Relaxed structures from a DFT study of these cases:
- the reaction HexSH → C6H13S* + H* (by C-H scission; HexSH = hexanethiol) on bare Ru(0001)
- the reaction HexSH → C6H13S* + H* (by S-H scission; HexSH = hexanethiol) on bare Ru(0001)
- the reaction HexSH → C6H13S* + H* (HexSH = hexanethiol) on bare Ru(0001)
- hexanethiol adsorbed on bare Ru(0001)

They can include metastable forms and reference structures, such as a clean host or a free molecule. Learned potentials proposed many of the starting structures, and made any amorphous part.

A slab (C6H14Ru64S), relaxed in r2SCAN+rVV10 with the first 32 atoms held:
85
Lattice="10.788 0 0 -5.394 9.3427 0 0 0 27.5" pbc="T T F"
Ru 0 1.557 6
Ru 2.697 1.557 6
Ru 5.394 1.557 6
Ru 8.091 1.557 6
Ru -1.348 3.893 6
Ru 1.348 3.893 6
Ru 4.045 3.893 6
Ru 6.743 3.893 6
Ru -2.697 6.228 6
Ru 0 6.228 6
Ru 2.697 6.228 6
Ru 5.394 6.228 6
Ru -4.045 8.564 6
Ru -1.348 8.564 6
Ru 1.348 8.564 6
Ru 4.045 8.564 6
Ru 1.348 0.779 8.126
Ru 4.045 0.779 8.126
Ru 6.743 0.779 8.126
Ru 9.44 0.779 8.126
Ru 0 3.114 8.126
Ru 2.697 3.114 8.126
Ru 5.394 3.114 8.126
Ru 8.091 3.114 8.126
Ru -1.348 5.45 8.126
Ru 1.348 5.45 8.126
Ru 4.045 5.45 8.126
Ru 6.743 5.45 8.126
Ru -2.697 7.786 8.126
Ru 0 7.786 8.126
Ru 2.697 7.786 8.126
Ru 5.394 7.786 8.126
Ru 2.697 1.562 10.246
Ru 5.397 1.567 10.247
Ru 4.043 3.893 10.249
Ru -2.703 6.219 10.248
Ru 5.394 6.23 10.248
Ru -4.05 8.563 10.244
Ru -1.351 8.566 10.249
Ru -0.004 1.559 10.255
Ru 8.089 1.557 10.255
Ru -1.347 3.896 10.255
Ru 1.348 3.892 10.256
Ru 6.737 3.896 10.261
Ru -0.007 6.231 10.253
Ru 2.696 6.228 10.252
Ru 1.342 8.569 10.253
Ru 4.045 8.566 10.254
Ru 1.298 0.805 12.283
Ru 6.756 0.786 12.3
Ru 9.433 0.769 12.303
Ru 0.007 3.117 12.309
Ru 2.69 3.131 12.302
Ru 5.393 3.128 12.302
Ru 8.081 3.117 12.305
Ru -1.344 5.444 12.298
Ru 6.726 5.443 12.302
Ru 1.348 5.454 12.3
Ru 4.044 5.45 12.305
Ru 0.048 7.76 12.301
Ru 2.693 7.788 12.301
Ru 5.374 7.789 12.302
Ru 4.056 0.786 12.369
Ru -2.702 7.771 12.363
S -2.069 8.974 14.227
H -0.064 3.025 14.858
H 8.292 3.753 14.977
H -0.747 5.472 15.045
H 2.393 0.185 15.055
H -0.259 7.725 15.088
H -3.017 6.368 15.389
H 9.682 1.773 15.535
C -0.998 8.357 15.591
C -0.717 2.778 15.709
C -1.827 3.806 15.851
C -1.285 5.224 15.975
H -0.488 9.241 15.978
C -2.359 6.266 16.261
H -0.08 2.758 16.599
H 8.339 3.569 16.721
C -1.792 7.628 16.662
H -0.53 5.25 16.773
H -2.598 8.283 17.011
H -2.991 5.911 17.081
H -1.121 7.497 17.519

A slab (C6H14Ru64S), relaxed in r2SCAN+rVV10 with the first 32 atoms held:
85
Lattice="10.788 0 0 -5.394 9.3427 0 0 0 27.5" pbc="T T F"
Ru 0 1.557 6
Ru 2.697 1.557 6
Ru 5.394 1.557 6
Ru 8.091 1.557 6
Ru -1.348 3.893 6
Ru 1.348 3.893 6
Ru 4.045 3.893 6
Ru 6.743 3.893 6
Ru -2.697 6.228 6
Ru 0 6.228 6
Ru 2.697 6.228 6
Ru 5.394 6.228 6
Ru -4.045 8.564 6
Ru -1.348 8.564 6
Ru 1.348 8.564 6
Ru 4.045 8.564 6
Ru 1.348 0.779 8.126
Ru 4.045 0.779 8.126
Ru 6.743 0.779 8.126
Ru 9.44 0.779 8.126
Ru 0 3.114 8.126
Ru 2.697 3.114 8.126
Ru 5.394 3.114 8.126
Ru 8.091 3.114 8.126
Ru -1.348 5.45 8.126
Ru 1.348 5.45 8.126
Ru 4.045 5.45 8.126
Ru 6.743 5.45 8.126
Ru -2.697 7.786 8.126
Ru 0 7.786 8.126
Ru 2.697 7.786 8.126
Ru 5.394 7.786 8.126
Ru 8.088 1.558 10.25
Ru -1.351 3.895 10.249
Ru 4.039 3.892 10.247
Ru -0.005 6.228 10.249
Ru 2.696 6.23 10.245
Ru 1.346 8.563 10.244
Ru -0.004 1.553 10.258
Ru 2.695 1.559 10.257
Ru 5.394 1.559 10.253
Ru 1.348 3.89 10.252
Ru 6.74 3.891 10.254
Ru -2.697 6.228 10.258
Ru 5.391 6.229 10.257
Ru -4.047 8.566 10.254
Ru -1.348 8.566 10.261
Ru 4.042 8.567 10.261
Ru 1.342 0.774 12.305
Ru 4.053 0.787 12.309
Ru 6.742 0.776 12.303
Ru 9.423 0.776 12.301
Ru -0.018 3.103 12.301
Ru 2.712 3.104 12.298
Ru 5.39 3.122 12.303
Ru 8.085 3.117 12.303
Ru 6.739 5.446 12.305
Ru -1.38 5.455 12.298
Ru 4.071 5.457 12.295
Ru -2.696 7.779 12.307
Ru -0.024 7.805 12.296
Ru 2.72 7.81 12.299
Ru 5.383 7.782 12.305
Ru 1.34 5.445 12.372
H 0.083 2.984 14.522
H 1.385 0.798 14.75
S 1.418 5.829 14.676
H 3.844 0.88 14.806
H 2.521 3.04 14.831
H -2.684 7.954 14.983
H 2.598 5.345 15.129
C 0.487 3.258 15.52
H -0.658 5.093 15.499
C 3.295 0.567 15.713
C 1.898 1.164 15.663
C 1.885 2.684 15.665
C 0.356 4.752 15.725
H -1.094 7.984 15.749
C -2.105 8.394 15.807
H -0.196 2.768 16.225
H 1.294 0.784 16.497
H 3.856 0.998 16.551
H 2.359 3.059 16.583
H -2.565 8.055 16.74
H 0.599 5.038 16.752

A slab (C6H14Ru64S), relaxed in r2SCAN+rVV10 with the first 32 atoms held:
85
Lattice="10.788 0 0 -5.394 9.3427 0 0 0 27.5" pbc="T T F"
Ru 0 1.557 6
Ru 2.697 1.557 6
Ru 5.394 1.557 6
Ru 8.091 1.557 6
Ru -1.348 3.893 6
Ru 1.348 3.893 6
Ru 4.045 3.893 6
Ru 6.743 3.893 6
Ru -2.697 6.228 6
Ru 0 6.228 6
Ru 2.697 6.228 6
Ru 5.394 6.228 6
Ru -4.045 8.564 6
Ru -1.348 8.564 6
Ru 1.348 8.564 6
Ru 4.045 8.564 6
Ru 1.348 0.779 8.126
Ru 4.045 0.779 8.126
Ru 6.743 0.779 8.126
Ru 9.44 0.779 8.126
Ru 0 3.114 8.126
Ru 2.697 3.114 8.126
Ru 5.394 3.114 8.126
Ru 8.091 3.114 8.126
Ru -1.348 5.45 8.126
Ru 1.348 5.45 8.126
Ru 4.045 5.45 8.126
Ru 6.743 5.45 8.126
Ru -2.697 7.786 8.126
Ru 0 7.786 8.126
Ru 2.697 7.786 8.126
Ru 5.394 7.786 8.126
Ru -0.003 1.56 10.223
Ru -0.001 6.23 10.248
Ru 1.346 8.564 10.248
Ru 4.04 8.564 10.249
Ru 2.696 1.552 10.262
Ru 5.394 1.56 10.251
Ru 8.085 1.556 10.256
Ru -1.35 3.899 10.259
Ru 1.345 3.896 10.25
Ru 4.049 3.897 10.252
Ru 6.735 3.898 10.258
Ru -2.7 6.228 10.251
Ru 2.692 6.229 10.256
Ru 5.393 6.223 10.252
Ru -4.041 8.568 10.262
Ru -1.352 8.565 10.251
Ru 9.377 0.744 12.344
Ru 4.07 0.784 12.321
Ru 6.73 0.775 12.299
Ru 5.385 3.109 12.303
Ru 8.049 3.134 12.297
Ru -0.004 3.169 12.338
Ru 2.735 3.152 12.296
Ru -1.351 5.465 12.308
Ru 1.353 5.458 12.299
Ru 4.035 5.454 12.301
Ru 6.735 5.457 12.303
Ru 5.379 7.737 12.294
Ru -2.694 7.77 12.314
Ru 0.011 7.788 12.301
Ru 2.686 7.781 12.301
Ru 1.376 0.763 12.4
H 2.692 0.003 13.412
S -0.069 1.582 13.981
H -1.387 5.865 14.681
H 0.509 4.332 15.012
H 7.022 5.214 15.172
H -3.491 6.934 15.447
H -1.823 3.584 15.496
C -1.728 5.699 15.725
C -0.054 1.554 15.819
C -3.225 5.934 15.8
C 0.204 4.108 16.042
H 0.386 0.589 16.077
H 9.681 1.55 16.103
C -1.303 4.301 16.146
H 1.772 2.631 16.156
H -1.191 6.452 16.313
C 0.714 2.719 16.425
H 0.712 4.847 16.671
H 7.195 5.822 16.824
H -1.648 4.099 17.17
H 0.657 2.586 17.512

A slab (C6H14Ru64S), relaxed in r2SCAN+rVV10 with the first 32 atoms held:
85
Lattice="10.788 0 0 -5.394 9.3427 0 0 0 27.5" pbc="T T F"
Ru 0 1.557 6
Ru 2.697 1.557 6
Ru 5.394 1.557 6
Ru 8.091 1.557 6
Ru -1.348 3.893 6
Ru 1.348 3.893 6
Ru 4.045 3.893 6
Ru 6.743 3.893 6
Ru -2.697 6.228 6
Ru 0 6.228 6
Ru 2.697 6.228 6
Ru 5.394 6.228 6
Ru -4.045 8.564 6
Ru -1.348 8.564 6
Ru 1.348 8.564 6
Ru 4.045 8.564 6
Ru 1.348 0.779 8.126
Ru 4.045 0.779 8.126
Ru 6.743 0.779 8.126
Ru 9.44 0.779 8.126
Ru 0 3.114 8.126
Ru 2.697 3.114 8.126
Ru 5.394 3.114 8.126
Ru 8.091 3.114 8.126
Ru -1.348 5.45 8.126
Ru 1.348 5.45 8.126
Ru 4.045 5.45 8.126
Ru 6.743 5.45 8.126
Ru -2.697 7.786 8.126
Ru 0 7.786 8.126
Ru 2.697 7.786 8.126
Ru 5.394 7.786 8.126
Ru 2.704 1.558 10.246
Ru 8.078 1.555 10.25
Ru -4.043 8.567 10.246
Ru -1.353 8.567 10.248
Ru 4.04 8.565 10.245
Ru -0.002 1.562 10.253
Ru 5.391 1.556 10.257
Ru -1.349 3.891 10.255
Ru 1.346 3.89 10.254
Ru 4.043 3.895 10.259
Ru 6.741 3.895 10.256
Ru -2.7 6.232 10.252
Ru -0.004 6.231 10.251
Ru 2.693 6.233 10.252
Ru 5.392 6.225 10.256
Ru 1.348 8.569 10.252
Ru 4.052 0.776 12.3
Ru 6.715 0.759 12.301
Ru 2.705 3.124 12.3
Ru 5.377 3.121 12.302
Ru 8.078 3.128 12.307
Ru 0.011 3.176 12.305
Ru -1.355 5.467 12.297
Ru 1.346 5.455 12.299
Ru 4.038 5.452 12.304
Ru 6.74 5.462 12.302
Ru 5.391 7.726 12.282
Ru -2.689 7.771 12.304
Ru -0.005 7.79 12.307
Ru 2.682 7.775 12.303
Ru 1.351 0.797 12.371
Ru 9.427 0.779 12.355
S -0.008 0.65 14.235
H 8.361 2.677 14.363
H 6.181 1.859 14.82
H -0.313 3.633 14.849
H 5.403 8.821 14.929
C 8.543 2.883 15.444
H 8.073 3.852 15.636
C -0.74 3.01 15.655
C 0.039 1.716 15.764
H 8.222 0.801 15.88
C 6.324 1.79 15.912
H 1.099 1.906 15.935
H 0.603 8.996 15.959
H 4.531 0.603 16.174
C 7.822 1.774 16.195
H 5.88 2.704 16.322
C 5.594 0.559 16.421
H -0.349 1.071 16.553
H -0.539 3.564 16.579
H 8.006 1.857 17.274
H 5.687 0.456 17.506

A slab (C6H14Ru64S), relaxed in r2SCAN+rVV10 with the first 32 atoms held:
85
Lattice="10.788 0 0 -5.394 9.3427 0 0 0 27.5" pbc="T T F"
Ru 0 1.557 6
Ru 2.697 1.557 6
Ru 5.394 1.557 6
Ru 8.091 1.557 6
Ru -1.348 3.893 6
Ru 1.348 3.893 6
Ru 4.045 3.893 6
Ru 6.743 3.893 6
Ru -2.697 6.228 6
Ru 0 6.228 6
Ru 2.697 6.228 6
Ru 5.394 6.228 6
Ru -4.045 8.564 6
Ru -1.348 8.564 6
Ru 1.348 8.564 6
Ru 4.045 8.564 6
Ru 1.348 0.779 8.126
Ru 4.045 0.779 8.126
Ru 6.743 0.779 8.126
Ru 9.44 0.779 8.126
Ru 0 3.114 8.126
Ru 2.697 3.114 8.126
Ru 5.394 3.114 8.126
Ru 8.091 3.114 8.126
Ru -1.348 5.45 8.126
Ru 1.348 5.45 8.126
Ru 4.045 5.45 8.126
Ru 6.743 5.45 8.126
Ru -2.697 7.786 8.126
Ru 0 7.786 8.126
Ru 2.697 7.786 8.126
Ru 5.394 7.786 8.126
Ru 1.347 3.892 10.248
Ru 2.696 6.229 10.248
Ru -4.049 8.566 10.221
Ru 1.349 8.567 10.249
Ru 0.002 1.561 10.262
Ru 2.69 1.558 10.257
Ru 5.397 1.564 10.254
Ru 8.084 1.564 10.263
Ru -1.349 3.892 10.25
Ru 4.043 3.894 10.254
Ru 6.739 3.885 10.254
Ru -2.691 6.23 10.261
Ru -0.005 6.23 10.253
Ru 5.386 6.23 10.254
Ru -1.347 8.56 10.256
Ru 4.038 8.564 10.251
Ru 4.084 0.814 12.295
Ru 6.733 0.772 12.302
Ru 9.399 0.799 12.296
Ru 0.002 3.128 12.302
Ru 2.698 3.126 12.302
Ru 5.376 3.11 12.297
Ru 8.095 3.116 12.308
Ru -1.329 5.432 12.313
Ru 1.356 5.445 12.302
Ru 4.024 5.445 12.298
Ru 6.723 5.41 12.303
Ru 0.024 7.796 12.318
Ru 2.688 7.783 12.299
Ru 5.333 7.758 12.337
Ru 1.348 0.838 12.358
Ru -2.671 7.768 12.378
H -1.351 7.011 13.399
S -4.094 8.541 13.99
H 6.546 5.581 14.504
H 8.148 3.617 14.661
H -0.291 4.136 15.333
H -2.064 5.927 15.529
C 6.595 5.58 15.616
H -0.699 2.46 15.695
C 8.395 3.813 15.725
H 4.981 6.991 15.778
C -4.016 8.16 15.794
H 5.925 4.765 15.907
C -0.927 3.497 15.955
C -2.768 5.257 16.038
H -2.952 8.108 16.03
C 6.011 6.888 16.136
H 7.754 3.131 16.295
H -4.453 9.03 16.287
H -0.644 3.659 16.999
H -2.648 5.438 17.115
H 5.96 6.837 17.231

A slab (C6H14Ru64S), relaxed in r2SCAN+rVV10 with the first 32 atoms held:
85
Lattice="10.788 0 0 -5.394 9.3427 0 0 0 27.5" pbc="T T F"
Ru 0 1.557 6
Ru 2.697 1.557 6
Ru 5.394 1.557 6
Ru 8.091 1.557 6
Ru -1.348 3.893 6
Ru 1.348 3.893 6
Ru 4.045 3.893 6
Ru 6.743 3.893 6
Ru -2.697 6.228 6
Ru 0 6.228 6
Ru 2.697 6.228 6
Ru 5.394 6.228 6
Ru -4.045 8.564 6
Ru -1.348 8.564 6
Ru 1.348 8.564 6
Ru 4.045 8.564 6
Ru 1.348 0.779 8.126
Ru 4.045 0.779 8.126
Ru 6.743 0.779 8.126
Ru 9.44 0.779 8.126
Ru 0 3.114 8.126
Ru 2.697 3.114 8.126
Ru 5.394 3.114 8.126
Ru 8.091 3.114 8.126
Ru -1.348 5.45 8.126
Ru 1.348 5.45 8.126
Ru 4.045 5.45 8.126
Ru 6.743 5.45 8.126
Ru -2.697 7.786 8.126
Ru 0 7.786 8.126
Ru 2.697 7.786 8.126
Ru 5.394 7.786 8.126
Ru -2.699 6.231 10.248
Ru 2.692 6.23 10.246
Ru 5.395 6.231 10.248
Ru -4.036 8.564 10.248
Ru 1.338 8.566 10.248
Ru 4.043 8.566 10.246
Ru -0.001 1.556 10.252
Ru 2.694 1.56 10.257
Ru 5.394 1.56 10.254
Ru 8.088 1.554 10.253
Ru -1.349 3.896 10.251
Ru 1.346 3.896 10.255
Ru 4.043 3.891 10.258
Ru 6.738 3.897 10.253
Ru 0.001 6.23 10.25
Ru -1.35 8.563 10.26
Ru 1.358 0.785 12.3
Ru 4.05 0.775 12.301
Ru 6.725 0.794 12.3
Ru 9.434 0.844 12.297
Ru -0.013 3.119 12.296
Ru 2.692 3.12 12.31
Ru 5.398 3.121 12.304
Ru 8.086 3.118 12.3
Ru 1.337 5.444 12.306
Ru 4.046 5.402 12.287
Ru 6.746 5.44 12.302
Ru -1.353 5.454 12.304
Ru -2.682 7.78 12.301
Ru -0.018 7.784 12.303
Ru 2.682 7.796 12.371
Ru 5.404 7.8 12.364
S 4.049 7.847 14.227
H 2.391 2.758 14.689
H 1.224 0.389 14.844
H 9.258 0.757 14.94
H 4.078 6.827 15.133
H 1.066 4.845 15.184
H -0.005 2.494 15.271
C 3.99 9.169 15.508
H 2.761 5.02 15.644
C 2.038 2.981 15.716
C 0.998 0.672 15.888
C 1.839 4.478 15.87
C 0.773 2.177 15.982
H 3.062 8.98 16.052
H 2.843 2.633 16.373
C 5.222 9.179 16.405
H 1.895 0.408 16.458
H 5.545 8.146 16.58
H 1.532 4.735 16.888
H 0.395 2.426 16.982
H 10.311 0.224 17.384

A slab (C6H14Ru64S), relaxed in r2SCAN+rVV10 with the first 32 atoms held:
85
Lattice="10.788 0 0 -5.394 9.3427 0 0 0 27.5" pbc="T T F"
Ru 0 1.557 6
Ru 2.697 1.557 6
Ru 5.394 1.557 6
Ru 8.091 1.557 6
Ru -1.348 3.893 6
Ru 1.348 3.893 6
Ru 4.045 3.893 6
Ru 6.743 3.893 6
Ru -2.697 6.228 6
Ru 0 6.228 6
Ru 2.697 6.228 6
Ru 5.394 6.228 6
Ru -4.045 8.564 6
Ru -1.348 8.564 6
Ru 1.348 8.564 6
Ru 4.045 8.564 6
Ru 1.348 0.779 8.126
Ru 4.045 0.779 8.126
Ru 6.743 0.779 8.126
Ru 9.44 0.779 8.126
Ru 0 3.114 8.126
Ru 2.697 3.114 8.126
Ru 5.394 3.114 8.126
Ru 8.091 3.114 8.126
Ru -1.348 5.45 8.126
Ru 1.348 5.45 8.126
Ru 4.045 5.45 8.126
Ru 6.743 5.45 8.126
Ru -2.697 7.786 8.126
Ru 0 7.786 8.126
Ru 2.697 7.786 8.126
Ru 5.394 7.786 8.126
Ru 5.392 1.558 10.247
Ru 6.741 3.893 10.248
Ru -0.003 6.231 10.222
Ru -0.003 1.552 10.253
Ru 2.696 1.556 10.25
Ru 8.088 1.559 10.255
Ru -1.354 3.895 10.256
Ru 1.352 3.896 10.26
Ru 4.043 3.895 10.253
Ru -2.702 6.226 10.259
Ru 2.696 6.223 10.262
Ru 5.394 6.231 10.25
Ru -4.054 8.569 10.258
Ru -1.35 8.571 10.252
Ru 1.345 8.569 10.252
Ru 4.05 8.57 10.252
Ru 1.35 0.79 12.301
Ru 4.043 0.789 12.298
Ru 6.739 0.788 12.301
Ru 9.434 0.781 12.299
Ru -0.013 3.065 12.297
Ru 2.7 3.089 12.32
Ru 5.399 3.111 12.302
Ru 8.079 3.113 12.3
Ru 6.728 5.445 12.301
Ru 4.07 5.459 12.32
Ru -2.738 7.811 12.296
Ru -0.003 7.847 12.339
Ru 2.735 7.822 12.296
Ru 5.386 7.78 12.302
Ru -1.407 5.418 12.352
Ru 1.374 5.436 12.394
H 2.686 4.68 13.407
S -0.039 6.274 13.99
H 7.248 1.835 15.036
H 0.824 8.913 15.065
H -1.05 2.138 15.255
H 3.29 9.167 15.298
H 2.36 6.879 15.355
C 0.336 6.321 15.795
H -1.94 3.518 15.899
C 7.763 1.636 15.989
C 9.046 2.453 16.045
C 1.328 8.665 16.01
C 8.004 0.137 16.105
H 0.463 5.272 16.069
C 1.574 7.162 16.069
H -0.561 6.718 16.274
H 7.073 1.963 16.775
H 0.636 8.955 16.81
H -1.231 2.325 17.003
H 3.13 9.257 17.046
H 1.952 6.884 17.06

A slab (C6H14Ru64S), relaxed in r2SCAN+rVV10 with the first 32 atoms held:
85
Lattice="10.788 0 0 -5.394 9.3427 0 0 0 27.5" pbc="T T F"
Ru 0 1.557 6
Ru 2.697 1.557 6
Ru 5.394 1.557 6
Ru 8.091 1.557 6
Ru -1.348 3.893 6
Ru 1.348 3.893 6
Ru 4.045 3.893 6
Ru 6.743 3.893 6
Ru -2.697 6.228 6
Ru 0 6.228 6
Ru 2.697 6.228 6
Ru 5.394 6.228 6
Ru -4.045 8.564 6
Ru -1.348 8.564 6
Ru 1.348 8.564 6
Ru 4.045 8.564 6
Ru 1.348 0.779 8.126
Ru 4.045 0.779 8.126
Ru 6.743 0.779 8.126
Ru 9.44 0.779 8.126
Ru 0 3.114 8.126
Ru 2.697 3.114 8.126
Ru 5.394 3.114 8.126
Ru 8.091 3.114 8.126
Ru -1.348 5.45 8.126
Ru 1.348 5.45 8.126
Ru 4.045 5.45 8.126
Ru 6.743 5.45 8.126
Ru -2.697 7.786 8.126
Ru 0 7.786 8.126
Ru 2.697 7.786 8.126
Ru 5.394 7.786 8.126
Ru 5.396 1.564 10.249
Ru -1.351 3.881 10.249
Ru 4.045 3.888 10.244
Ru -2.71 6.226 10.247
Ru -0.001 6.232 10.246
Ru -4.05 8.564 10.244
Ru -1.346 8.564 10.239
Ru 1.343 8.569 10.24
Ru -0.002 1.561 10.253
Ru 2.695 1.562 10.252
Ru 8.088 1.56 10.26
Ru 1.346 3.894 10.252
Ru 6.737 3.898 10.257
Ru 2.691 6.228 10.253
Ru 5.395 6.229 10.259
Ru 4.043 8.563 10.265
Ru 1.301 0.808 12.291
Ru 4.047 0.807 12.348
Ru 6.767 0.794 12.29
Ru 9.435 0.783 12.299
Ru 0.022 3.096 12.288
Ru 2.679 3.133 12.301
Ru 5.393 3.128 12.3
Ru 8.074 3.102 12.31
Ru -1.353 5.433 12.299
Ru 1.365 5.431 12.287
Ru 4.043 5.428 12.327
Ru 6.715 5.446 12.295
Ru -2.728 7.778 12.335
Ru 2.694 7.802 12.316
Ru 5.39 7.797 12.325
Ru 0.041 7.761 12.355
H 4.034 7.009 13.386
H -0.822 5.202 14.116
S -1.758 8.797 14.178
H 8.577 3.242 14.481
C -0.223 7.94 14.512
H -2.265 6.013 14.902
H 0.487 8.684 14.882
C -1.252 5.639 15.071
H -2.367 9.159 15.366
C -0.306 6.757 15.465
C 8.453 3.414 15.575
H 0.711 6.355 15.554
H 7.451 3.84 15.691
H 7.784 1.388 15.92
H 9.529 1.601 16.047
H -0.292 3.957 16.003
C -1.282 4.43 15.998
C 8.565 2.069 16.266
H -0.586 7.113 16.47
H -1.48 4.761 17.025
H 8.474 2.17 17.351

A slab (C6H14Ru64S), relaxed in r2SCAN+rVV10 with the first 32 atoms held:
85
Lattice="10.788 0 0 -5.394 9.3427 0 0 0 27.5" pbc="T T F"
Ru 0 1.557 6
Ru 2.697 1.557 6
Ru 5.394 1.557 6
Ru 8.091 1.557 6
Ru -1.348 3.893 6
Ru 1.348 3.893 6
Ru 4.045 3.893 6
Ru 6.743 3.893 6
Ru -2.697 6.228 6
Ru 0 6.228 6
Ru 2.697 6.228 6
Ru 5.394 6.228 6
Ru -4.045 8.564 6
Ru -1.348 8.564 6
Ru 1.348 8.564 6
Ru 4.045 8.564 6
Ru 1.348 0.779 8.126
Ru 4.045 0.779 8.126
Ru 6.743 0.779 8.126
Ru 9.44 0.779 8.126
Ru 0 3.114 8.126
Ru 2.697 3.114 8.126
Ru 5.394 3.114 8.126
Ru 8.091 3.114 8.126
Ru -1.348 5.45 8.126
Ru 1.348 5.45 8.126
Ru 4.045 5.45 8.126
Ru 6.743 5.45 8.126
Ru -2.697 7.786 8.126
Ru 0 7.786 8.126
Ru 2.697 7.786 8.126
Ru 5.394 7.786 8.126
Ru -2.696 6.23 10.248
Ru 2.699 6.232 10.244
Ru -4.047 8.566 10.228
Ru -1.346 8.562 10.244
Ru 0.002 1.555 10.256
Ru 2.69 1.56 10.258
Ru 5.397 1.564 10.254
Ru 8.086 1.564 10.258
Ru -1.348 3.893 10.262
Ru 1.345 3.893 10.256
Ru 4.043 3.894 10.253
Ru 6.739 3.884 10.252
Ru -0.004 6.229 10.256
Ru 5.383 6.231 10.259
Ru 1.347 8.566 10.253
Ru 4.037 8.564 10.252
Ru 4.083 0.802 12.291
Ru 6.737 0.77 12.301
Ru 9.397 0.798 12.295
Ru -0.002 3.107 12.324
Ru 2.71 3.12 12.305
Ru 5.372 3.107 12.296
Ru 8.087 3.106 12.313
Ru 4.021 5.443 12.297
Ru 6.731 5.417 12.297
Ru -1.345 5.465 12.317
Ru 1.361 5.46 12.324
Ru -2.645 7.757 12.336
Ru -0.003 7.8 12.301
Ru 2.688 7.789 12.301
Ru 5.334 7.759 12.34
Ru 1.351 0.83 12.359
H 0 4.685 13.383
S -4.041 8.5 13.982
H 6.533 5.57 14.432
H 8.119 3.562 14.558
C 6.507 5.515 15.545
H -2.135 5.753 15.62
H -1.008 2.173 15.742
C 8.203 3.652 15.664
H -0.428 3.835 15.676
H 4.94 6.977 15.698
H 5.775 4.726 15.75
C -4.021 8.084 15.784
C -2.906 5.093 16.038
H -2.965 7.992 16.043
H 7.43 2.983 16.057
C -1.206 3.189 16.092
C 5.956 6.831 16.081
H -4.441 8.958 16.284
H -2.856 5.202 17.13
H -1.109 3.201 17.181
H 5.875 6.757 17.173
